Relaxed structures from a DFT study of the aqueous equilibrium [Fe(C2O4)(H2O)4]⁺ + C2O4²⁻ ⇌ [Fe(C2O4)2(H2O)2]⁻ + 2 H2O; ligand, in any protonation state: oxalate

They can include metastable forms and fragments. Learned potentials proposed many of the starting structures.

A dissolved species (4 C, 1 Fe, 4 H and 10 O atoms, charge -1, sextet), relaxed in B3LYP-D4 in a continuum of water:
19
pbc="F F F"
Fe 0.152 0.022 -0.091
O 0.726 -1.271 1.331
C 0.606 -0.876 2.554
O 0.905 -1.521 3.552
C 0.021 0.57 2.679
O -0.238 1.115 1.537
O -0.155 1.086 3.776
O -0.49 1.407 -1.398
C -1.688 1.25 -1.85
O -2.255 1.977 -2.658
C -2.411 -0.01 -1.264
O -1.68 -0.678 -0.433
O -3.557 -0.289 -1.593
O 2.067 0.894 -0.311
O 0.843 -1.358 -1.56
H 2.809 0.377 0.046
H 0.278 -2.142 -1.666
H 2.32 1.139 -1.217
H 1.748 -1.693 -1.436

A dissolved species (4 C, 1 Fe, 4 H and 10 O atoms, charge -1, sextet), relaxed in B3LYP-D4 in a continuum of water:
19
pbc="F F F"
Fe 0.119 -0.033 -0.046
O 0.733 -1.29 1.388
C 0.561 -0.902 2.608
O 0.878 -1.526 3.613
C -0.122 0.504 2.717
O -0.393 1.028 1.569
O -0.351 1.009 3.809
O -0.501 1.29 -1.422
C -1.673 1.085 -1.922
O -2.221 1.77 -2.778
C -2.388 -0.174 -1.326
O -1.673 -0.798 -0.449
O -3.513 -0.492 -1.69
O 1.982 0.99 -0.141
O 0.945 -1.425 -1.432
H 2.319 1.161 -1.037
H 1.916 -1.469 -1.445
H 2.709 0.558 0.339
H 0.673 -1.285 -2.355

A dissolved species (4 C, 1 Fe, 6 H and 11 O atoms, charge -1, sextet), relaxed in B3LYP-D4 in a continuum of water:
22
pbc="F F F"
Fe -0.073 -0.026 0
O 3.307 1.269 -1.785
C 2.389 0.646 -1.263
O 1.284 1.161 -0.838
C 2.482 -0.902 -1.058
O 1.451 -1.409 -0.498
O 3.487 -1.512 -1.429
O -0.654 1.317 1.466
C -1.607 2.137 1.213
O -2.06 2.978 1.989
C -2.18 1.98 -0.224
O -1.606 1.049 -0.894
O -3.094 2.7 -0.626
O 1.219 -0.32 1.829
O -1.311 -1.488 0.908
O -0.717 -1.111 -1.837
H -1.126 -1.668 1.845
H 0.754 -0.09 2.65
H -1.675 -1.08 -1.996
H -1.344 -2.354 0.468
H 1.535 -1.231 1.935
H -0.461 -2.047 -1.856

A dissolved species (4 C, 1 Fe, 6 H and 11 O atoms, charge -1, sextet), relaxed in B3LYP-D4 in a continuum of water:
22
pbc="F F F"
Fe 0.026 -0.001 -0.072
O -0.366 1.81 3.512
C -0.477 1.357 2.378
O 0.417 0.658 1.762
C -1.775 1.601 1.538
O -1.746 1.063 0.379
O -2.701 2.261 2.015
O 0.927 -1.855 0.125
C 2.171 -1.974 -0.165
O 2.829 -3.012 -0.105
C 2.819 -0.638 -0.625
O 1.992 0.342 -0.642
O 4.01 -0.582 -0.931
O -1.483 -1.479 0.745
O -0.687 -0.621 -1.967
O 0.128 1.96 -1.131
H -2.396 -1.288 0.478
H -1.294 -2.387 0.462
H -1.161 -1.469 -1.973
H -1.259 0.012 -2.433
H -0.724 2.274 -1.474
H 0.75 1.968 -1.877

A dissolved species (4 C, 1 Fe, 4 H and 10 O atoms, charge -1, sextet), relaxed in B3LYP-D4 in a continuum of water:
19
pbc="F F F"
Fe -0.108 -0.122 0.06
O 1.85 0.131 -0.19
C 2.438 0.94 0.629
O 3.631 1.219 0.626
C 1.466 1.57 1.684
O 0.244 1.177 1.551
O 1.884 2.352 2.529
O -0.743 1.274 -1.227
C -1.092 0.864 -2.4
O -1.502 1.568 -3.315
C -0.945 -0.684 -2.581
O -0.495 -1.279 -1.527
O -1.244 -1.224 -3.639
O -2.05 -0.345 0.871
O 0.369 -1.894 1.152
H -2.564 -1.091 0.518
H -2.115 -0.407 1.84
H 1.242 -1.887 1.58
H -0.266 -2.16 1.838

A dissolved species (4 C, 1 Fe, 2 H and 9 O atoms, charge -1, sextet), relaxed in B3LYP-D4 in a continuum of water:
16
pbc="F F F"
Fe 0.109 -0.095 -0.183
O -1.504 -1.077 0.301
C -1.355 -2.072 1.126
O -2.249 -2.799 1.526
C 0.129 -2.27 1.584
O 0.938 -1.411 1.053
O 0.432 -3.162 2.363
O 0.601 1.507 0.809
C 0.204 2.644 0.316
O 0.436 3.741 0.795
C -0.629 2.482 -1
O -0.766 1.247 -1.36
O -1.076 3.459 -1.583
O 1.239 -0.756 -1.734
H 2.029 -1.296 -1.557
H 1.46 -0.142 -2.457

A dissolved species (4 C, 1 Fe, 6 H and 11 O atoms, charge -1, sextet), relaxed in B3LYP-D4 in a continuum of water:
22
pbc="F F F"
Fe 0 0.063 -0.047
O 0.056 -0.596 1.828
C -0.906 -1.343 2.256
O -0.983 -1.824 3.382
C -2.023 -1.605 1.192
O -1.801 -1.044 0.066
O -3 -2.298 1.484
O 0.786 1.888 0.547
C 2.051 2.077 0.45
O 2.654 3.101 0.77
C 2.806 0.851 -0.137
O 2.03 -0.134 -0.409
O 4.025 0.876 -0.305
O -1.679 1.515 0.168
O 0.414 -2.011 -0.847
O -0.263 0.567 -2.089
H -1.47 2.414 -0.132
H -2.49 1.247 -0.292
H -0.322 -2.387 -1.355
H 1.19 -2.027 -1.43
H -1.177 0.738 -2.373
H 0.103 -0.069 -2.727

A dissolved species (4 C, 1 Fe, 6 H and 11 O atoms, charge -1, sextet), relaxed in B3LYP-D4 in a continuum of water:
22
pbc="F F F"
Fe -0.048 0.119 -0.103
O -1.128 0.08 1.58
C -0.761 0.814 2.575
O -1.337 0.888 3.656
C 0.533 1.644 2.294
O 1.01 1.459 1.121
O 0.996 2.387 3.161
O -0.55 -1.898 -0.344
C 0.361 -2.783 -0.168
O 0.216 -4.002 -0.267
C 1.742 -2.167 0.197
O 2.726 -2.882 0.386
O 1.718 -0.886 0.274
O -0.668 2.201 -0.678
O 0.833 0.287 -2.039
O -2.041 -0.001 -1.142
H -0.905 2.387 -1.601
H 0.055 2.813 -0.463
H 1.267 -0.521 -2.361
H 0.257 0.592 -2.759
H -2.159 -0.952 -1.306
H -2.117 0.424 -2.012

A dissolved species with 12 outer waters (4 C, 1 Fe, 28 H and 22 O atoms, charge -1, sextet), relaxed in B3LYP-D4 in a continuum of water:
55
pbc="F F F"
Fe -0.108 0.72 0.192
O 0.647 -0.506 1.609
C 0.48 -0.171 2.838
O 0.83 -0.835 3.814
C -0.246 1.2 3.01
O -0.572 1.743 1.898
O -0.454 1.661 4.132
O -1.18 1.959 -0.967
C -2.327 1.545 -1.351
O -3.02 2.091 -2.215
C -2.804 0.242 -0.628
O -1.917 -0.243 0.165
O -3.921 -0.226 -0.83
O 1.538 1.892 -0.148
O 0.487 -0.513 -1.308
H 2.392 1.364 -0.123
H 0.605 -1.502 -1.162
H 1.506 2.359 -1.027
H 1.16 -0.202 -1.98
O -1.056 3.631 -3.627
H -1.148 3.389 -4.562
H -1.781 3.152 -3.17
O -4.081 1.262 -4.684
H -3.629 1.53 -3.857
H -3.468 0.644 -5.11
O -5.845 -0.106 -2.916
H -5.207 -0.097 -2.174
H -5.346 0.32 -3.643
O 0.083 0.627 6.667
H 0.496 -0.245 6.586
H -0.065 0.911 5.738
O 1.401 3.009 -2.602
H 0.506 3.236 -2.968
H 1.979 3.755 -2.822
O 3.759 0.43 0.008
H 3.512 -0.484 0.292
H 4.179 0.32 -0.858
O -0.334 -3.425 3.28
H 0.355 -4.097 3.162
H 0.153 -2.615 3.529
O 0.77 -3.088 -0.815
H 1.535 -3.008 -0.209
H -0.024 -3.156 -0.224
O 2.797 -2.016 0.882
H 3.136 -2.316 1.754
H 1.984 -1.523 1.138
O 3.14 -2.53 3.614
H 3.873 -2.088 4.068
H 2.369 -1.938 3.743
O -1.467 -3.01 0.758
H -1.697 -2.065 0.646
H -1.108 -3.094 1.672
O 2.123 0.419 -3.179
H 3.063 0.307 -2.969
H 1.947 1.384 -3.066

A dissolved species with 12 outer waters (4 C, 1 Fe, 28 H and 22 O atoms, charge -1, sextet), relaxed in B3LYP-D4 in a continuum of water:
55
pbc="F F F"
Fe -0.037 0.166 -0.166
O 0.501 -1.098 1.31
C 0.147 -0.789 2.509
O 0.217 -1.535 3.482
C -0.41 0.662 2.621
O -0.553 1.243 1.493
O -0.668 1.153 3.725
O -0.816 1.477 -1.47
C -1.98 1.211 -1.938
O -2.52 1.793 -2.879
C -2.683 0.025 -1.207
O -1.944 -0.558 -0.345
O -3.849 -0.279 -1.482
O 1.72 1.21 -0.418
O 0.55 -1.254 -1.504
H 2.553 0.662 -0.304
H 0.528 -2.199 -1.174
H 1.788 1.608 -1.334
H 1.397 -1.097 -2.017
O -4.924 -2.45 -0.082
H -4.557 -1.685 -0.58
H -5.84 -2.525 -0.388
O 2.004 3.261 1.53
H 1.88 2.565 0.851
H 2.823 3.708 1.27
O 1.949 2.045 -2.948
H 2.631 2.709 -3.133
H 1.128 2.365 -3.406
O -5.69 0.794 -3.283
H -5.287 1.519 -3.783
H -4.974 0.485 -2.684
O 0.169 -4.118 2.165
H 0.896 -4.682 2.47
H 0.268 -3.287 2.676
O 2.761 -0.654 -2.857
H 3.354 -0.574 -2.079
H 2.513 0.276 -3.056
O -1.526 3.818 3.724
H -1.234 2.88 3.732
H -1.786 4.001 4.639
O -0.142 0.224 6.304
H 0.14 -0.702 6.269
H -0.306 0.462 5.365
O -0.298 2.972 -4.2
H -0.358 2.718 -5.133
H -1.115 2.616 -3.785
O 3.874 -0.326 -0.313
H 3.626 -1.137 0.21
H 4.709 0.001 0.055
O 2.927 -2.441 1.041
H 2.818 -3.2 0.449
H 2.016 -2.091 1.158
O 0.314 -3.745 -0.592
H 0.298 -3.846 0.391
H 0.999 -4.359 -0.898
